Relaxed structures from a DFT study of these cases:
- W on Ga's site with added F near the interface of amorphous Al2O3 on amorphous InGaZnO4
- W on Ga's site near the interface of amorphous Al2O3 on amorphous InGaZnO4

They can include metastable forms and reference structures, such as a clean host or a free molecule. Learned potentials proposed many of the starting structures, and made any amorphous part.

A periodic cell (Al52FGa19In20O158WZn20, charge +2), relaxed in r2SCAN:
271
Lattice="11 0 0 0 11 0 0 0 25.6374" pbc="T T T"
Ga 8.296 3.739 0.331
O 7.601 9.481 0.251
O 0.284 9.921 0.267
In 2.584 3.945 0.496
Zn 6.941 0.255 0.622
Zn 3.568 0.52 0.644
O 5.741 7.175 0.672
In 3.602 7.495 1.041
Ga 5.714 5.291 1.103
O 9.011 5.292 1.135
O 1.409 7.712 1.137
In 9.431 9.072 1.098
O 5.894 3.212 1.202
In 10.978 6.134 1.16
O 3.858 5.378 1.328
O 3.397 9.769 1.53
O 3.137 2.19 1.603
O 9.065 2.615 1.616
Zn 10.962 2.881 1.631
O 0.445 0.974 1.772
Zn 1.524 9.64 1.82
O 0.958 4.425 2.165
O 5.86 0.249 2.305
Ga 5.849 2.064 2.577
O 9.702 7.515 2.582
O 8.875 10.54 2.562
O 6.448 5.502 2.898
Zn 8.539 5.751 3
O 4.394 7.671 3.049
Ga 10.447 0.281 3.136
Ga 2.901 1.968 3.381
In 4.418 9.841 3.377
Zn 8.857 2.775 3.515
O 0.483 9.701 3.496
O 1.115 6.655 3.693
O 7.173 1.989 3.878
O 4.64 2.621 3.909
Ga 1.397 4.803 3.93
Zn 5.065 4.622 4.013
Ga 10.852 7.96 3.972
O 3.039 0.295 4.054
Zn 2.947 7.062 4.146
In 6.155 7.275 4.234
In 7.508 10.853 4.218
O 9.407 4.425 4.282
O 1.71 2.917 4.366
O 6.14 9.325 4.417
O 3.259 5.125 4.543
O 10.128 1.396 4.566
Zn 1.743 10.2 4.944
O 8.031 6.791 5.02
O 3.01 8.771 5.06
Ga 5.729 2.265 5.512
Zn 0.062 2.911 5.603
O 6.206 4.078 5.594
O 8.861 10.017 5.637
O 0.871 4.788 5.813
O 10.844 8.084 5.808
O 6.631 0.774 6.009
In 8.352 4.867 5.988
O 5.154 6.701 6.047
In 2.799 3.856 6.246
O 4.105 2.128 6.602
In 8.82 8.128 6.607
In 9.863 0.481 6.691
Zn 0.377 6.387 6.663
O 0.976 10.679 6.674
In 3.906 8.106 6.786
O 9.702 2.599 7.072
Zn 2.547 0.855 7.216
O 1.458 2.495 7.177
Zn 5.741 5.262 7.259
O 9.535 6.161 7.36
O 1.92 7.451 7.545
O 4.428 9.939 7.489
Ga 0.901 9.088 7.648
In 6.53 10.657 7.722
O 7.167 8.629 7.784
O 3.992 4.373 7.937
O 7.481 4.415 7.852
O 8.51 0.358 8.336
O 10.242 8.845 8.432
Ga 4.392 2.484 8.523
In 8.049 2.504 8.548
O 6.067 1.764 8.666
In 0.239 2.961 8.807
Zn 8.72 5.43 9.011
O 3.35 0.92 9.069
O 5.712 6.09 9.131
O 2.098 9.519 9.134
O 0.059 0.94 9.319
Ga 4.003 10.066 9.309
Zn 1.962 7.537 9.556
In 6.476 8.003 9.61
O 9.48 3.749 9.705
Ga 4.255 5.137 9.675
O 5.874 10.257 9.818
O 4.314 8.227 9.923
O 1.611 3.935 10.008
Ga 9.94 8.001 10.047
Zn 1.645 0.206 10.151
O 8.337 6.974 10.197
In 9.454 0.178 10.35
O 4.377 3.367 10.284
O 0.331 6.899 10.44
Zn 6.102 1.105 10.582
O 7.96 1.655 10.622
O 3.021 6.235 10.566
Ga 2.784 3.016 11.192
O 9.313 9.315 11.219
F 0.869 9.893 11.492
O 2.104 1.405 11.614
In 1.036 5.275 11.628
W 4.139 7.514 11.725
In 9.087 2.941 11.769
O 3.46 9.507 11.947
O 5.122 6.067 12.137
Zn 8.108 6.452 12.104
O 5.782 8.453 12.218
O 5.215 1.254 12.265
O 10.921 3.581 12.344
O 10.044 0.937 12.401
O 8.116 4.66 12.456
O 2.682 4.202 12.588
Zn 4.923 10.427 12.735
Ga 0.815 1.288 12.903
O 2.869 7.336 12.972
Ga 9.745 9.163 13.032
Ga 1.971 9.322 13.078
O 8.324 7.891 13.329
Zn 4.244 4.76 13.448
O 0.375 8.362 13.463
O 0.279 5.68 13.585
Ga 5.979 2.063 13.684
O 7.84 2.249 13.717
Ga 6.679 8.474 13.91
O 1.48 10.885 13.92
O 5.866 3.874 13.977
Al 10.962 4.021 14.14
Al 7.704 4.159 14.1
O 6.28 10.254 14.17
O 0.573 2.325 14.394
Al 0.502 7.033 14.62
O 9.468 10.099 14.58
In 9.357 1.19 14.842
O 9.331 3.844 14.935
O 3.035 9.188 14.891
O 7.416 5.703 15.028
O 4.079 5.809 15.229
O 5.653 7.686 15.296
O 5.343 1.526 15.379
Al 3.574 7.593 15.456
O 1.928 6.8 15.581
Al 1.964 10.462 15.607
O 3.045 3.444 15.719
O 10.154 7.306 15.701
Al 6.199 0.018 15.766
Al 5.775 5.803 15.815
O 0.678 4.303 15.912
Al 2.396 5.088 16.01
Al 9.795 9.074 16.037
Al 1.337 2.538 16.064
Al 8.577 6.581 16.113
O 7.844 0.408 16.27
O 2.231 1.049 16.275
O 8.115 8.369 16.304
O 0.45 9.728 16.331
Al 4.56 2.829 16.388
O 10.466 1.945 16.605
O 5.68 4.212 16.742
Al 9.678 3.605 16.752
O 5.476 9.812 16.828
Al 6.489 8.306 16.98
O 8.867 5.207 17.221
O 7.983 2.888 17.314
O 3.869 7.718 17.302
O 6.641 6.468 17.373
O 2.702 10.197 17.605
Al 7.193 4.422 17.659
Al 7.874 1.221 17.84
O 2.454 5.275 17.782
O 4.273 2.016 17.909
Al 4.149 9.363 17.896
O 1.521 2.662 18.019
Al 0.944 9.65 18.045
Al 2.608 1.117 18.117
Al 2.667 6.907 18.375
O 10.299 3.595 18.516
O 1.342 8.022 18.548
O 10.154 9.17 18.539
O 6.443 0.574 18.646
Al 10.86 1.848 18.633
Al 1.136 4.361 18.668
O 6.715 8.558 18.742
O 0.873 0.269 18.801
O 9.294 0.888 18.816
O 0.108 5.819 18.893
Al 9.438 5.124 19.234
Al 7.183 6.848 19.197
O 8.924 6.91 19.333
Al 10.675 7.513 19.28
O 7.428 4.832 19.359
Al 5.091 1.577 19.468
O 4.514 9.386 19.653
Al 9.451 10.354 19.672
O 3.325 0.93 19.848
Al 6.35 10.024 19.829
O 3.428 6.767 19.951
O 1.877 4.284 20.344
O 0.451 1.969 20.424
O 5.981 2.853 20.448
O 5.918 6.447 20.381
O 7.968 10.22 20.526
Al 0.957 0.247 20.71
Al 6.132 4.674 20.821
Al 4.814 7.811 20.767
O 5.537 0.41 20.881
O 9.755 4.77 20.949
O 2.058 9.81 20.852
O 0.1 7.531 21.006
Al 3.736 10.541 20.951
Al 2.936 5.513 21.09
O 10.436 10.407 21.083
Al 1.293 3.033 21.483
O 6.17 8.838 21.47
O 4.367 4.613 21.651
Al 6.596 1.702 21.822
Al 0.04 5.833 21.826
Al 1.651 8.22 21.79
O 3.589 8.259 22.025
O 8.269 2.373 22.25
O 1.802 6.316 22.172
Al 7.583 9.644 22.154
O 7.185 4.889 22.318
Al 8.874 4.23 22.404
O 0.986 0.529 22.523
O 2.692 2.494 22.505
O 0.413 3.998 22.637
O 3.853 10.962 22.76
Al 4.144 3.404 22.932
Al 10.601 10.28 22.876
O 6.975 0.132 23.006
O 9.055 9.104 22.996
O 5.617 2.444 23.126
O 9.781 5.971 23.106
Al 2.456 0.889 23.311
O 0.761 8.904 23.288
O 5.026 6.454 23.625
Al 4.147 7.924 23.643
Al 6.582 5.777 23.739
Al 5.341 10.84 23.732
Al 9.277 7.493 23.78
Al 8.716 1.748 23.868
O 10 0.546 24.197
O 9.314 3.562 24.22
O 7.583 7.185 24.207
Al 0.102 3.942 24.338
O 5.365 9.138 24.268
O 4.072 3.496 24.699
O 2.821 8.052 24.758
O 2.14 0.537 24.965
Al 5.723 2.663 25.025
Al 1.044 8.411 25.018
O 6.703 4.614 25.12
O 5.202 0.83 25.21
O 7.508 1.961 25.173
O 1.014 5.15 25.214
O 10.273 7.674 25.247
Al 6.57 8.237 25.222
O 0.578 2.579 25.354
Al 0.443 0.747 25.519

A periodic cell (Al52FGa19In20O158WZn20, charge +2), relaxed in r2SCAN:
271
Lattice="11 0 0 0 11 0 0 0 25.6374" pbc="T T T"
Ga 8.268 3.753 0.329
O 7.614 9.482 0.268
O 0.282 9.923 0.279
Zn 6.976 0.291 0.438
In 2.585 3.945 0.489
Zn 3.639 0.512 0.555
O 5.698 7.229 0.747
Ga 5.711 5.32 1.102
In 10.932 6.115 1.136
In 3.523 7.466 1.146
In 9.436 9.034 1.147
O 5.946 3.264 1.175
O 8.953 5.299 1.161
O 1.357 7.71 1.165
O 3.853 5.369 1.366
O 3.422 9.735 1.397
O 3.174 2.174 1.533
O 9.053 2.592 1.57
Zn 10.948 2.849 1.649
O 0.521 0.959 1.786
Zn 1.567 9.656 1.814
O 5.747 0.339 1.962
O 0.907 4.425 2.158
Ga 5.833 2.062 2.503
O 9.776 7.444 2.638
O 8.995 10.423 2.665
O 6.385 5.543 2.93
Zn 8.506 5.739 3.045
In 4.68 9.906 3.074
Ga 10.556 0.242 3.158
O 4.226 7.81 3.232
Ga 2.894 1.841 3.284
Zn 8.769 2.728 3.458
O 0.612 9.663 3.556
O 7.1 1.862 3.838
O 4.609 2.551 3.845
O 1.328 6.648 3.763
O 3.187 0.14 3.925
Ga 1.408 4.771 3.893
Zn 5.03 4.567 3.978
Ga 0.014 7.883 3.962
O 6.374 9.385 4.141
O 1.633 2.713 4.245
In 6.12 7.34 4.235
O 9.198 4.364 4.315
In 7.815 10.878 4.423
O 9.944 1.353 4.465
O 3.221 4.943 4.547
Zn 3.084 7.007 4.607
Zn 1.984 10.115 4.936
O 7.942 6.777 5.101
Ga 5.669 2.087 5.438
Zn 10.844 2.728 5.583
O 6.134 3.926 5.605
O 0.743 4.57 5.688
O 4.917 6.683 5.846
O 10.866 7.872 5.811
O 2.587 8.546 5.85
O 6.671 0.703 6.044
In 2.657 3.499 6.042
In 8.181 4.846 6.028
O 8.85 10.012 6.042
O 4.022 1.837 6.45
O 0.962 10.524 6.642
In 8.885 7.999 6.661
Zn 0.424 6.087 6.769
O 1.283 2.284 7.109
Zn 5.41 5.049 7.058
Zn 2.454 0.668 7.162
O 9.586 2.381 7.16
Ga 1.033 8.71 7.227
In 10.021 0.224 7.306
O 9.557 5.99 7.327
In 3.941 7.827 7.317
O 3.743 4.05 7.743
O 4.677 9.769 7.671
In 6.651 10.465 7.677
O 1.81 7.061 7.846
O 7.187 8.393 7.858
O 7.304 4.553 7.98
O 10.352 8.793 8.328
Ga 4.295 2.33 8.39
In 7.954 2.51 8.523
O 4.74 6.185 8.543
O 8.355 0.231 8.646
O 6.016 1.734 8.565
In 0.314 2.943 8.822
O 3.215 0.879 8.944
Zn 8.89 5.35 9.016
O 2.239 9.439 9.107
O 10.911 0.891 9.336
In 6.393 7.21 9.332
Ga 3.433 4.942 9.427
Ga 4.04 10.098 9.405
O 9.528 3.669 9.666
O 1.614 4.369 9.652
Zn 1.804 7.687 9.789
Zn 1.594 0.151 10.03
Ga 9.892 8.038 9.97
O 4.665 8.326 9.978
O 4.274 3.322 10.135
O 8.362 6.888 10.11
O 5.34 10.767 10.528
In 9.286 0.281 10.587
Zn 5.919 1.573 10.595
O 0.225 6.974 10.621
O 7.821 1.85 10.71
O 3.023 6.374 10.76
O 9.318 9.324 11.218
O 5.787 6.329 11.307
O 1.975 1.519 11.449
F 0.831 10.036 11.511
Ga 3.374 2.67 11.636
In 1.147 5.247 11.577
W 4.396 7.513 11.721
In 9.062 3.123 11.751
O 3.328 9.187 11.937
Zn 7.744 6.545 12.021
O 10.944 3.656 12.271
O 4.845 1.671 12.399
Zn 5.07 10.489 12.419
O 9.97 1.128 12.513
O 2.843 4.163 12.515
O 8.14 4.785 12.488
O 5.777 8.553 12.456
Ga 0.815 1.412 12.868
Ga 9.738 9.025 13.008
Ga 1.929 9.431 13.092
O 3.725 6.986 13.341
O 8.272 7.883 13.327
O 0.436 8.346 13.444
O 0.54 5.678 13.595
Zn 4.058 4.914 13.71
Ga 5.845 2.296 13.795
O 7.696 2.363 13.769
O 1.466 10.995 13.905
O 5.816 4.125 13.992
Ga 6.741 8.641 14.043
Al 0.025 4.077 14.096
Al 7.717 4.261 14.107
O 6.24 10.443 14.118
O 0.864 2.532 14.3
O 9.464 10.097 14.489
Al 0.54 7.042 14.64
In 9.238 1.21 14.781
O 9.388 3.883 14.849
O 2.963 9.204 14.838
O 7.45 5.746 15.088
Al 3.628 7.6 15.334
O 5.675 7.742 15.33
O 5.308 1.66 15.457
O 4.103 5.807 15.512
O 1.955 6.838 15.604
Al 1.957 10.513 15.6
Al 6.145 0.125 15.749
O 10.146 7.344 15.661
O 3.043 3.523 15.761
Al 5.824 5.832 15.893
Al 1.36 2.575 16.041
O 0.633 4.348 16.012
Al 9.796 9.124 15.97
Al 2.379 5.151 16.113
O 7.819 0.423 16.239
Al 8.575 6.637 16.166
O 2.264 1.093 16.268
O 8.112 8.451 16.268
O 0.43 9.783 16.312
O 10.494 1.96 16.447
Al 4.543 2.933 16.486
Al 9.787 3.659 16.683
O 5.741 4.238 16.824
O 5.466 9.892 16.809
Al 6.483 8.378 16.98
O 8.914 5.226 17.215
O 8.06 2.893 17.25
O 3.891 7.78 17.288
O 6.718 6.546 17.383
O 2.688 10.229 17.586
Al 7.281 4.394 17.671
Al 7.893 1.245 17.809
O 2.463 5.312 17.861
Al 4.144 9.411 17.878
O 4.243 2.08 17.962
O 1.51 2.675 18.017
Al 0.933 9.672 18.029
Al 2.598 1.143 18.121
Al 2.705 6.97 18.366
O 10.308 3.598 18.5
O 1.346 8.045 18.527
O 10.168 9.193 18.549
O 6.45 0.637 18.631
Al 10.875 1.874 18.659
Al 1.126 4.383 18.679
O 6.735 8.627 18.733
O 0.874 0.29 18.8
O 9.317 0.903 18.773
O 0.104 5.839 18.892
Al 9.447 5.148 19.227
Al 7.201 6.907 19.184
O 8.937 6.946 19.323
Al 10.692 7.538 19.278
O 7.469 4.85 19.357
Al 5.092 1.62 19.48
O 4.519 9.426 19.642
Al 9.461 10.38 19.662
Al 6.353 10.08 19.818
O 3.309 0.947 19.854
O 3.435 6.823 19.958
O 0.452 1.987 20.431
O 5.995 2.899 20.43
O 1.87 4.306 20.353
O 5.935 6.489 20.358
O 7.974 10.268 20.513
Al 0.966 0.261 20.707
Al 6.148 4.714 20.803
Al 4.82 7.844 20.776
O 2.054 9.812 20.843
O 5.547 0.458 20.871
O 9.777 4.797 20.941
Al 3.723 10.555 20.928
O 0.111 7.556 21.004
Al 2.933 5.548 21.07
O 10.436 10.435 21.082
Al 1.292 3.055 21.489
O 6.173 8.882 21.466
O 4.372 4.663 21.623
Al 6.612 1.755 21.809
Al 0.043 5.864 21.824
Al 1.659 8.237 21.797
O 3.596 8.276 22.048
Al 7.598 9.68 22.136
O 8.293 2.412 22.231
O 1.804 6.332 22.172
O 7.202 4.938 22.297
Al 8.889 4.275 22.398
O 0.998 0.549 22.512
O 2.701 2.526 22.501
O 0.405 4.011 22.644
O 3.845 10.973 22.717
Al 4.144 3.463 22.91
Al 10.611 10.298 22.873
O 6.979 0.16 22.983
O 9.055 9.125 22.988
O 5.644 2.551 23.081
O 9.768 6.008 23.092
Al 2.469 0.913 23.294
O 0.762 8.919 23.297
O 5.026 6.469 23.646
Al 6.587 5.807 23.721
Al 4.122 7.922 23.68
Al 5.337 10.828 23.662
Al 8.752 1.794 23.845
Al 9.257 7.521 23.784
O 10.011 0.567 24.187
O 9.321 3.594 24.222
O 7.568 7.212 24.233
Al 0.11 3.93 24.344
O 5.349 9.154 24.278
O 4.074 3.55 24.679
O 2.794 7.995 24.791
O 2.147 0.535 24.939
Al 5.728 2.717 24.966
Al 1.035 8.411 25.032
O 5.193 0.896 25.062
O 7.511 1.997 25.116
O 6.7 4.651 25.095
O 1.009 5.149 25.215
O 10.252 7.678 25.256
Al 6.543 8.254 25.253
O 0.58 2.572 25.366
Al 0.466 0.739 25.517

A periodic cell (Al52FGa19In20O158WZn20, charge +2), relaxed in HSE06:
271
Lattice="11 0 0 0 11 0 0 0 25.6374" pbc="T T T"
Ga 8.284 3.772 0.306
O 7.619 9.475 0.263
O 0.267 9.917 0.266
Zn 6.956 0.279 0.42
Zn 3.629 0.532 0.549
In 2.606 3.961 0.484
O 5.692 7.243 0.719
Ga 5.71 5.339 1.086
O 8.974 5.319 1.127
In 10.946 6.117 1.115
In 3.532 7.49 1.128
O 1.366 7.708 1.142
In 9.433 9.026 1.138
O 5.93 3.271 1.162
O 3.856 5.396 1.337
O 3.416 9.748 1.397
O 3.137 2.188 1.534
O 9.063 2.635 1.56
Zn 10.967 2.855 1.616
O 0.496 0.953 1.757
Zn 1.558 9.661 1.791
O 5.734 0.351 1.95
O 0.904 4.442 2.161
Ga 5.85 2.07 2.489
O 9.791 7.453 2.622
O 8.995 10.4 2.676
O 6.38 5.579 2.911
Zn 8.503 5.746 3.001
Ga 10.546 0.244 3.136
In 4.669 9.927 3.067
O 4.233 7.833 3.216
Ga 2.909 1.86 3.295
Zn 8.78 2.736 3.451
O 0.61 9.672 3.538
O 7.113 1.863 3.814
O 4.625 2.562 3.822
O 1.333 6.668 3.774
O 3.184 0.151 3.925
Ga 1.413 4.789 3.89
Zn 5.035 4.586 3.974
Ga 0.016 7.894 3.955
O 6.364 9.405 4.121
In 6.117 7.367 4.231
O 1.655 2.735 4.256
O 9.166 4.391 4.293
O 9.958 1.364 4.439
In 7.802 10.89 4.404
O 3.223 4.96 4.543
Zn 3.092 7.035 4.599
Zn 1.968 10.112 4.923
O 7.927 6.814 5.106
Ga 5.656 2.116 5.428
Zn 10.869 2.714 5.593
O 6.125 3.948 5.586
O 0.744 4.594 5.678
O 4.916 6.708 5.832
O 10.869 7.92 5.805
O 2.602 8.576 5.869
O 6.638 0.715 6.007
In 8.174 4.885 5.995
In 2.658 3.551 6.05
O 8.758 10.033 6.096
O 4.01 1.883 6.43
O 0.942 10.549 6.634
In 8.907 7.996 6.658
Zn 0.438 6.127 6.753
Zn 2.416 0.721 7.146
O 1.29 2.346 7.117
Zn 5.433 5.071 7.068
O 9.606 2.326 7.166
In 10.015 0.198 7.342
O 9.565 6.002 7.301
In 3.952 7.83 7.316
Ga 1.068 8.747 7.266
In 6.74 10.411 7.569
O 4.761 9.738 7.692
O 3.762 4.07 7.752
O 7.338 4.521 7.922
O 1.826 7.085 7.853
O 7.234 8.37 7.872
O 10.364 8.808 8.337
Ga 4.303 2.333 8.364
In 7.972 2.495 8.504
O 4.774 6.217 8.546
O 6.029 1.778 8.552
O 8.347 0.226 8.665
In 0.304 2.947 8.829
O 3.215 0.889 8.898
Zn 8.865 5.355 8.977
O 2.239 9.472 9.058
O 10.912 0.907 9.353
Ga 3.446 4.927 9.434
In 6.375 7.29 9.373
Ga 4.059 10.124 9.375
O 9.514 3.672 9.647
O 1.618 4.344 9.661
Zn 1.838 7.732 9.832
Zn 1.608 0.166 10.035
Ga 9.894 8.035 9.974
O 4.678 8.389 10.019
O 4.279 3.298 10.142
O 8.366 6.883 10.099
In 9.301 0.288 10.603
Zn 5.912 1.652 10.565
O 0.247 6.993 10.622
O 5.175 10.895 10.614
O 7.832 1.844 10.724
O 3.057 6.321 10.736
O 9.285 9.326 11.212
O 5.798 6.452 11.336
O 2.003 1.5 11.483
F 0.728 10.137 11.536
In 1.149 5.244 11.564
Ga 3.382 2.67 11.655
In 9.064 3.137 11.737
W 4.309 7.528 11.747
O 2.98 8.885 11.791
Zn 7.725 6.521 12.006
O 10.929 3.68 12.261
O 9.958 1.157 12.536
O 4.883 1.765 12.473
O 2.84 4.162 12.512
O 8.116 4.767 12.492
Zn 5.222 10.674 12.49
O 5.52 8.705 12.557
Ga 0.812 1.387 12.879
Ga 9.649 9.021 13.014
Ga 1.825 9.391 13.101
O 8.146 7.928 13.279
O 3.761 6.927 13.37
O 0.335 8.328 13.459
O 0.564 5.673 13.591
Zn 4.028 4.896 13.742
O 7.694 2.395 13.832
Ga 5.854 2.368 13.886
O 1.46 10.972 13.916
Ga 6.64 8.651 14.043
Al 0.043 4.073 14.085
O 5.824 4.195 14.092
Al 7.759 4.28 14.133
O 6.305 10.484 14.172
O 0.894 2.54 14.284
O 9.441 10.1 14.494
Al 0.511 7.022 14.65
In 9.219 1.205 14.797
O 2.927 9.165 14.809
O 9.416 3.915 14.853
O 7.48 5.755 15.11
O 5.659 7.722 15.344
Al 3.609 7.574 15.353
O 5.317 1.668 15.512
O 4.087 5.794 15.56
O 1.935 6.82 15.607
Al 1.951 10.489 15.61
O 10.119 7.334 15.667
Al 6.168 0.14 15.808
O 3.045 3.512 15.78
Al 5.827 5.775 15.859
Al 1.355 2.564 16.036
O 0.643 4.336 16.02
Al 9.781 9.114 15.959
Al 2.371 5.138 16.132
Al 8.557 6.644 16.222
O 7.839 0.434 16.277
O 2.25 1.077 16.271
O 8.11 8.453 16.306
O 0.415 9.766 16.317
O 10.486 1.963 16.416
Al 4.533 2.935 16.531
Al 9.802 3.663 16.682
O 5.463 9.879 16.813
O 5.741 4.224 16.858
Al 6.469 8.352 16.984
O 8.93 5.221 17.24
O 8.071 2.904 17.265
O 3.873 7.779 17.292
O 6.735 6.523 17.377
O 2.678 10.213 17.571
Al 7.289 4.404 17.68
Al 7.902 1.263 17.835
O 2.451 5.307 17.875
Al 4.137 9.404 17.88
O 4.223 2.07 17.989
O 1.503 2.663 18.018
Al 0.92 9.661 18.033
Al 2.584 1.129 18.126
Al 2.696 6.965 18.372
O 10.32 3.595 18.503
O 1.339 8.038 18.535
O 6.448 0.64 18.63
O 10.174 9.19 18.573
Al 10.885 1.875 18.678
Al 1.121 4.375 18.687
O 6.7 8.599 18.738
O 0.875 0.282 18.802
O 9.328 0.913 18.789
O 0.106 5.834 18.917
Al 9.448 5.147 19.228
Al 7.196 6.889 19.189
O 8.934 6.941 19.317
Al 10.687 7.535 19.29
O 7.465 4.849 19.368
Al 5.083 1.604 19.493
O 4.51 9.423 19.641
Al 9.467 10.384 19.666
Al 6.346 10.067 19.818
O 3.3 0.921 19.86
O 3.442 6.816 19.955
O 0.468 1.982 20.436
O 5.987 2.892 20.434
O 1.879 4.297 20.353
O 5.936 6.479 20.368
O 7.973 10.254 20.495
Al 0.97 0.254 20.71
Al 6.145 4.707 20.81
Al 4.824 7.839 20.769
O 2.042 9.799 20.845
O 5.549 0.451 20.872
O 9.77 4.79 20.942
Al 3.712 10.531 20.932
O 0.1 7.552 21.013
Al 2.935 5.545 21.066
O 10.431 10.448 21.087
Al 1.303 3.053 21.491
O 6.172 8.886 21.453
O 4.368 4.657 21.63
Al 6.612 1.756 21.806
Al 0.042 5.856 21.816
Al 1.651 8.229 21.795
O 3.598 8.282 22.036
Al 7.598 9.681 22.122
O 8.287 2.415 22.227
O 1.803 6.334 22.157
O 7.197 4.934 22.302
Al 8.884 4.278 22.398
O 0.999 0.542 22.51
O 2.702 2.521 22.508
O 0.416 4.017 22.634
O 3.841 10.971 22.711
Al 4.147 3.453 22.909
Al 10.608 10.296 22.871
O 6.984 0.162 22.97
O 9.052 9.123 22.976
O 5.642 2.54 23.08
O 9.77 6.005 23.085
Al 2.466 0.906 23.291
O 0.756 8.915 23.292
O 5.037 6.491 23.635
Al 5.34 10.841 23.641
Al 6.588 5.814 23.718
Al 4.128 7.938 23.668
Al 8.747 1.795 23.836
Al 9.265 7.522 23.771
O 10.002 0.564 24.171
O 9.324 3.595 24.206
O 7.575 7.217 24.217
Al 0.115 3.922 24.33
O 5.359 9.168 24.258
O 4.082 3.552 24.673
O 2.801 8.013 24.78
O 2.14 0.527 24.931
Al 5.732 2.716 24.964
Al 1.036 8.414 25.022
O 5.192 0.895 25.05
O 7.512 2.002 25.11
O 6.707 4.667 25.098
O 1.02 5.121 25.217
O 10.257 7.677 25.244
Al 6.547 8.258 25.229
O 0.566 2.558 25.338
Al 0.455 0.734 25.498
